Relaxed structures from a DFT study of interstitial O at the asymmetric 52.2° grain boundary (3 -4 0)/(2 -11 10) (Σ75) in bcc Mo

They can include metastable forms and reference structures, such as a clean host or a free molecule. Learned potentials proposed many of the starting structures, and made any amorphous part.

The boundary with its guests taken out again (Mo294), relaxed in r2SCAN:
294
Lattice="9.4523 0 0.0047 -3.1508 15.7539 -0.0031 2.79 -1.0549 31.3428" pbc="T T T"
Mo -1.575 7.877 0
Mo 1.575 7.876 0.005
Mo 0.03 5.672 0.308
Mo 3.179 5.676 0.3
Mo 6.327 5.672 0.3
Mo 1.614 3.466 0.607
Mo 4.763 3.466 0.61
Mo 7.914 3.464 0.616
Mo 0.013 1.252 0.932
Mo 3.171 1.252 0.928
Mo 6.312 1.252 0.932
Mo -1.594 14.807 1.268
Mo 1.553 14.809 1.284
Mo 4.701 14.809 1.274
Mo -0.043 12.622 1.591
Mo 3.102 12.613 1.603
Mo 6.255 12.619 1.588
Mo -1.621 10.402 1.889
Mo 1.537 10.403 1.91
Mo 4.682 10.406 1.904
Mo 0.004 8.178 2.204
Mo 3.152 8.18 2.219
Mo 6.288 8.177 2.206
Mo 1.618 5.975 2.532
Mo 4.764 5.99 2.527
Mo 7.919 5.981 2.524
Mo 0.06 3.797 2.804
Mo 3.213 3.804 2.794
Mo 6.363 3.804 2.801
Mo 1.62 1.564 3.086
Mo 4.77 1.564 3.11
Mo 7.906 1.554 3.114
Mo -0.043 15.105 3.522
Mo 3.093 15.11 3.53
Mo 6.252 15.108 3.494
Mo -1.658 12.945 3.795
Mo 1.488 12.973 3.837
Mo 4.639 12.962 3.811
Mo 3.066 10.717 4.094
Mo 6.21 10.745 4.068
Mo -0.084 10.752 4.056
Mo 7.844 8.472 4.341
Mo 1.61 8.451 4.405
Mo 4.703 8.487 4.426
Mo 0.087 6.242 4.807
Mo 3.238 6.274 4.783
Mo 6.393 6.255 4.778
Mo 1.717 4.095 5.023
Mo 4.864 4.124 5.004
Mo 8.017 4.108 5.024
Mo 0.135 1.881 5.162
Mo 3.28 1.892 5.173
Mo 6.41 1.898 5.2
Mo -1.739 15.41 5.727
Mo 4.505 15.369 5.858
Mo 1.374 15.392 6.04
Mo 2.902 13.233 6.111
Mo -0.238 13.256 6.136
Mo 6.101 13.318 6.099
Mo 1.394 11.013 6.201
Mo 4.554 11.102 6.211
Mo 7.668 11.068 6.208
Mo -0.096 8.785 6.319
Mo 6.264 8.746 6.458
Mo 3.186 8.735 6.648
Mo 4.956 6.556 7.121
Mo 8.217 1.899 7.213
Mo 3.469 4.297 7.216
Mo 1.809 6.386 7.229
Mo 8.129 6.584 7.199
Mo 1.985 1.898 7.263
Mo 5.124 2.179 7.328
Mo 0.292 4.174 7.251
Mo 6.652 4.409 7.284
Mo 1.094 8.807 8.388
Mo 7.856 9.466 8.425
Mo 2.65 11.053 8.449
Mo 5.227 10.168 8.451
Mo -0.038 11.689 8.496
Mo 6.79 12.396 8.501
Mo 4.205 13.225 8.49
Mo 1.494 13.914 8.583
Mo -1.146 14.687 8.586
Mo 5.686 15.407 8.721
Mo 6.175 0.313 8.931
Mo 3.481 1.023 9.203
Mo 0.717 1.92 9.392
Mo 7.561 2.72 9.444
Mo 2.292 4.11 9.534
Mo 4.942 3.393 9.559
Mo 9.132 4.922 9.649
Mo 6.508 5.621 9.699
Mo 3.932 6.299 9.694
Mo 1.382 6.965 10.095
Mo 8.248 7.726 10.189
Mo 5.624 8.422 10.223
Mo 3.068 9.215 10.397
Mo 0.438 10.015 10.58
Mo 7.262 10.721 10.632
Mo 4.644 11.458 10.671
Mo 2.015 12.22 10.747
Mo -0.639 12.942 10.797
Mo 6.193 13.676 10.857
Mo 3.56 14.4 10.958
Mo 0.903 15.094 11.089
Mo 1.397 0.079 11.225
Mo 8.194 0.812 11.334
Mo 5.568 1.543 11.452
Mo 2.922 2.28 11.584
Mo 9.74 3.043 11.7
Mo 7.111 3.777 11.787
Mo 4.479 4.516 11.858
Mo 1.88 5.229 11.983
Mo 8.698 5.964 12.116
Mo 6.09 6.694 12.187
Mo 3.498 7.441 12.312
Mo 0.884 8.18 12.467
Mo 7.712 8.92 12.562
Mo 5.119 9.654 12.657
Mo 2.52 10.405 12.765
Mo -0.12 11.158 12.869
Mo 6.7 11.895 12.949
Mo 4.08 12.62 13.033
Mo 1.442 13.349 13.131
Mo -1.199 14.085 13.229
Mo 5.614 14.808 13.329
Mo 6.126 -0.221 13.438
Mo 3.494 0.514 13.552
Mo 10.299 1.242 13.66
Mo 7.663 1.976 13.768
Mo 5.037 2.713 13.875
Mo 2.416 3.45 13.979
Mo 9.237 4.186 14.087
Mo 6.608 4.92 14.194
Mo 4.002 5.659 14.292
Mo 1.389 6.394 14.414
Mo 8.217 7.13 14.523
Mo 5.604 7.872 14.629
Mo 3.001 8.614 14.74
Mo 0.379 9.356 14.85
Mo 7.204 10.094 14.956
Mo 4.59 10.833 15.057
Mo 1.968 11.569 15.159
Mo -0.664 12.304 15.26
Mo 6.157 13.036 15.361
Mo 3.524 13.767 15.46
Mo 0.89 14.496 15.564
Mo 1.403 -0.529 15.671
Mo 8.217 0.2 15.777
Mo 5.583 0.929 15.881
Mo 2.95 1.66 15.98
Mo 9.771 2.392 16.081
Mo 7.139 3.127 16.182
Mo 4.517 3.863 16.285
Mo 1.903 4.602 16.385
Mo 8.728 5.34 16.491
Mo 6.106 6.082 16.602
Mo 3.503 6.824 16.713
Mo 0.89 7.566 16.818
Mo 7.718 8.302 16.928
Mo 5.105 9.037 17.049
Mo 2.498 9.776 17.148
Mo -0.13 10.51 17.254
Mo 6.691 11.246 17.362
Mo 4.07 11.983 17.466
Mo 1.444 12.72 17.574
Mo -1.192 13.454 17.681
Mo 5.613 14.182 17.789
Mo 2.981 14.917 17.903
Mo 3.493 -0.112 18.012
Mo 10.306 0.611 18.113
Mo 7.665 1.347 18.21
Mo 5.026 2.076 18.308
Mo 2.407 2.801 18.393
Mo 9.227 3.538 18.472
Mo 6.587 4.29 18.577
Mo 3.988 5.042 18.684
Mo 1.395 5.776 18.78
Mo 8.223 6.516 18.875
Mo 5.609 7.255 19.029
Mo 3.017 8.002 19.154
Mo 0.409 8.731 19.225
Mo 7.227 9.467 19.358
Mo 4.628 10.18 19.483
Mo 1.996 10.919 19.554
Mo -0.633 11.653 19.641
Mo 6.185 12.416 19.757
Mo 3.539 13.153 19.889
Mo 0.913 13.884 20.007
Mo 7.71 14.617 20.116
Mo 8.204 -0.398 20.252
Mo 5.547 0.296 20.384
Mo 2.914 1.02 20.484
Mo 9.746 1.754 20.545
Mo 7.092 2.476 20.594
Mo 4.463 3.238 20.67
Mo 1.844 3.975 20.709
Mo 8.669 4.681 20.761
Mo 6.039 5.481 20.944
Mo 3.483 6.274 21.118
Mo 0.859 6.97 21.152
Mo 7.725 7.731 21.246
Mo 5.175 8.397 21.647
Mo 2.599 9.075 21.642
Mo -0.025 9.774 21.693
Mo 6.815 10.586 21.807
Mo 4.165 11.303 21.782
Mo 1.545 11.976 21.897
Mo 8.39 12.776 21.949
Mo 5.626 13.673 22.138
Mo 2.932 14.383 22.411
Mo 3.421 -0.711 22.621
Mo 10.253 0.009 22.755
Mo 7.613 0.782 22.758
Mo 2.317 2.3 22.84
Mo 9.144 3.007 22.846
Mo 4.902 1.471 22.852
Mo 6.457 3.643 22.892
Mo 3.88 4.528 22.89
Mo 1.251 5.23 22.916
Mo 8.012 5.889 22.953
Mo 3.983 12.517 24.014
Mo 0.978 8.112 24.142
Mo 7.298 8.31 24.112
Mo 2.455 10.287 24.057
Mo 5.638 10.399 24.125
Mo 8.815 10.522 24.091
Mo 0.89 12.797 24.129
Mo 7.122 12.798 24.079
Mo 4.151 8.14 24.221
Mo 5.921 5.961 24.693
Mo 2.843 5.95 24.884
Mo 9.202 5.911 25.023
Mo 1.439 3.628 25.133
Mo 4.553 3.594 25.13
Mo 7.713 3.683 25.141
Mo 3.006 1.378 25.242
Mo 9.345 1.44 25.205
Mo 6.205 1.463 25.23
Mo 7.732 -0.696 25.302
Mo 4.602 -0.673 25.484
Mo 10.846 -0.714 25.615
Mo 2.697 12.798 26.142
Mo 5.826 12.804 26.168
Mo 8.972 12.815 26.18
Mo 1.09 10.588 26.317
Mo 4.242 10.572 26.337
Mo 7.39 10.601 26.319
Mo 9.02 8.454 26.534
Mo 2.714 8.441 26.563
Mo 5.869 8.422 26.558
Mo 4.404 6.209 26.915
Mo 7.497 6.245 26.937
Mo 1.263 6.224 27
Mo 6.041 3.979 27.247
Mo 9.191 3.944 27.285
Mo 2.897 3.951 27.273
Mo 4.468 1.734 27.53
Mo 7.619 1.723 27.504
Mo 10.765 1.751 27.547
Mo 2.855 -0.412 27.848
Mo 6.014 -0.414 27.812
Mo 9.149 -0.41 27.82
Mo 1.201 13.142 28.228
Mo 4.337 13.132 28.231
Mo 7.487 13.132 28.256
Mo 2.744 10.892 28.541
Mo 5.894 10.892 28.547
Mo 9.047 10.899 28.537
Mo 1.188 8.715 28.818
Mo 4.343 8.705 28.814
Mo 7.489 8.721 28.809
Mo 2.819 6.519 29.136
Mo 5.955 6.516 29.123
Mo 9.103 6.518 29.137
Mo 4.424 4.29 29.438
Mo 7.57 4.293 29.431
Mo 10.728 4.294 29.452
Mo 6.005 2.083 29.738
Mo 2.852 2.077 29.753
Mo 9.15 2.074 29.75
Mo 4.406 -0.113 30.067
Mo 7.554 -0.113 30.057
Mo 10.701 -0.111 30.073
Mo 2.795 13.444 30.409
Mo 5.936 13.444 30.413
Mo 9.094 13.444 30.41
Mo 1.193 11.232 30.725
Mo 4.344 11.23 30.731
Mo 7.493 11.23 30.735
Mo 2.78 9.024 31.041
Mo 5.928 9.02 31.041
Mo 9.077 9.024 31.034
Mo 7.532 6.82 31.337
